Relaxed structures: P63mc CdSe(0001)A on R-3m Bi2Te2Se(0001)

4 cells of CdSe(0001)A on 4 of Bi2Te2Se(0001), with [2-1-10] along [1-210]; the film is strained by −0.5% and −0.5% in the plane and +0.5% along its normal. The learned potential PET-MAD placed the film on the substrate, for up to three pairs of terminations. DFT then relaxed up to 6 Å on each side of the interface, with the rest of the substrate held and the rest of the film rigid, and the same atoms of each slab alone.

The interface (24 Bi, 28 Cd, 40 Se and 24 Te atoms), relaxed in r2SCAN+rVV10:
116
Lattice="8.6126 0 0 -4.3063 7.4588 0 0 0 67.2" pbc="T T F"
Te 0.008 0.005 7.118
Te 4.315 0.005 7.118
Te -2.145 3.734 7.118
Te 2.162 3.734 7.118
Bi 2.159 1.248 8.873
Bi 6.466 1.248 8.873
Bi 0.006 4.977 8.873
Bi 4.313 4.977 8.873
Se 0.005 2.49 10.724
Se 4.311 2.49 10.724
Se -2.148 6.219 10.724
Se 2.158 6.219 10.724
Bi 0 0 12.561
Bi 4.306 0 12.561
Bi -2.153 3.729 12.561
Bi 2.153 3.729 12.561
Te 2.153 1.243 14.319
Te 6.46 1.243 14.319
Te 0 4.973 14.319
Te 4.306 4.973 14.319
Te 0 2.486 17.424
Te 4.306 2.486 17.424
Te -2.153 6.216 17.424
Te 2.153 6.216 17.424
Bi 0 0 19.183
Bi 4.306 0 19.183
Bi -2.153 3.729 19.183
Bi 2.153 3.729 19.183
Se 2.153 1.243 21.029
Se 6.46 1.243 21.029
Se 0 4.973 21.029
Se 4.306 4.973 21.029
Bi 0 2.486 22.876
Bi 4.306 2.486 22.876
Bi -2.153 6.216 22.876
Bi 2.153 6.216 22.876
Te 0 0 24.634
Te 4.306 0 24.634
Te -2.153 3.729 24.634
Te 2.153 3.729 24.634
Te 2.153 1.243 27.739
Te 6.46 1.243 27.739
Te 0 4.973 27.739
Te 4.306 4.973 27.739
Bi 0 2.486 29.497
Bi 4.306 2.486 29.497
Bi -2.153 6.216 29.497
Bi 2.153 6.216 29.497
Se 2.232 3.644 31.347
Se 6.329 3.8 31.269
Se -0.017 7.441 31.288
Se 0.067 0.026 31.492
Bi 2.34 0.878 33.207
Bi 6.66 1.607 33.206
Bi -0.154 4.213 33.308
Bi 4.15 4.998 33.262
Te -2.009 5.836 34.885
Te 2.094 6.497 34.924
Te 4.429 2.505 35.033
Te 0.581 1.181 35.802
Se 1.137 3.704 35.783
Cd 2.426 7.264 37.71
Cd 4.462 3.501 37.866
Cd 2.145 0.187 37.991
Cd 0.032 3.905 38.202
Se 6.643 2.309 38.762
Se 4.489 6 38.784
Se 0.076 6.442 38.793
Se 2.26 2.623 39.022
Cd 6.545 2.358 41.436
Cd 0.099 6.112 41.446
Cd 4.388 6.086 41.44
Cd 2.259 2.358 41.6
Se 0.097 3.609 42.368
Se 4.403 3.609 42.368
Se -2.056 7.338 42.368
Se 2.25 7.338 42.368
Cd 0.097 3.609 45.016
Cd 4.403 3.609 45.016
Cd -2.056 7.339 45.016
Cd 2.25 7.339 45.016
Se 2.25 2.366 45.909
Se 6.556 2.366 45.909
Se 0.097 6.095 45.909
Se 4.403 6.095 45.909
Cd 2.25 2.366 48.557
Cd 6.556 2.366 48.557
Cd 0.097 6.095 48.557
Cd 4.403 6.095 48.557
Se 0.097 3.609 49.45
Se 4.403 3.609 49.45
Se -2.056 7.338 49.45
Se 2.25 7.338 49.45
Cd 0.097 3.609 52.098
Cd 4.403 3.609 52.098
Cd -2.056 7.339 52.098
Cd 2.25 7.339 52.098
Se 2.25 2.366 52.991
Se 6.556 2.366 52.991
Se 0.097 6.095 52.991
Se 4.403 6.095 52.991
Cd 2.251 2.371 55.638
Cd 6.556 2.374 55.638
Cd 0.095 6.1 55.644
Cd 4.402 6.101 55.638
Se 4.403 3.615 56.476
Se -2.057 7.343 56.549
Se 2.247 7.344 56.547
Se 0.097 3.616 56.551
Cd 1.822 0.131 59.145
Cd 6.988 0.131 59.14
Cd 0.096 3.12 59.146
Cd 4.407 3.615 59.131
Se 2.311 2.405 60.232
Se 6.498 2.402 60.234
Se 4.402 6.033 60.237

The strained slab of P63mc CdSe(0001)A alone (28 Cd and 28 Se atoms), relaxed in r2SCAN+rVV10:
56
Lattice="8.6126 0 0 -4.3063 7.4588 0 0 0 38.4" pbc="T T F"
Se 2.092 4.512 7.142
Cd 0.151 3.396 8.725
Cd 4.029 3.396 8.725
Cd 2.094 6.751 8.725
Se 6.394 2.026 9.353
Cd -2.216 7.012 9.821
Se 2.088 2.067 9.986
Se -0.042 5.745 9.975
Se 4.222 5.746 9.979
Cd 6.392 2.02 12.188
Cd 2.086 2.043 12.604
Cd -0.044 5.737 12.593
Cd 4.22 5.738 12.598
Se -0.068 3.264 13.389
Se 4.239 3.264 13.389
Se -2.221 6.993 13.389
Se 2.085 6.993 13.389
Cd -0.068 3.264 16.037
Cd 4.239 3.264 16.037
Cd -2.221 6.993 16.037
Cd 2.085 6.993 16.037
Se 2.085 2.021 16.93
Se 6.392 2.021 16.93
Se -0.068 5.75 16.93
Se 4.239 5.75 16.93
Cd 2.085 2.021 19.578
Cd 6.392 2.021 19.578
Cd -0.068 5.75 19.578
Cd 4.239 5.75 19.578
Se -0.068 3.264 20.471
Se 4.239 3.264 20.471
Se -2.221 6.993 20.471
Se 2.085 6.993 20.471
Cd -0.068 3.264 23.119
Cd 4.239 3.264 23.119
Cd -2.221 6.993 23.119
Cd 2.085 6.993 23.119
Se 2.085 2.021 24.012
Se 6.392 2.021 24.012
Se -0.068 5.75 24.012
Se 4.239 5.75 24.012
Cd 2.086 2.026 26.659
Cd 6.391 2.028 26.659
Cd -0.07 5.755 26.664
Cd 4.237 5.755 26.658
Se 4.238 3.27 27.497
Se -0.068 3.27 27.572
Se -2.222 6.997 27.57
Se 2.082 6.998 27.568
Cd -0.068 2.775 30.167
Cd 4.242 3.27 30.151
Cd -2.649 7.244 30.165
Cd 2.517 7.245 30.16
Se 2.146 2.06 31.253
Se 6.334 2.056 31.255
Se 4.238 5.688 31.258
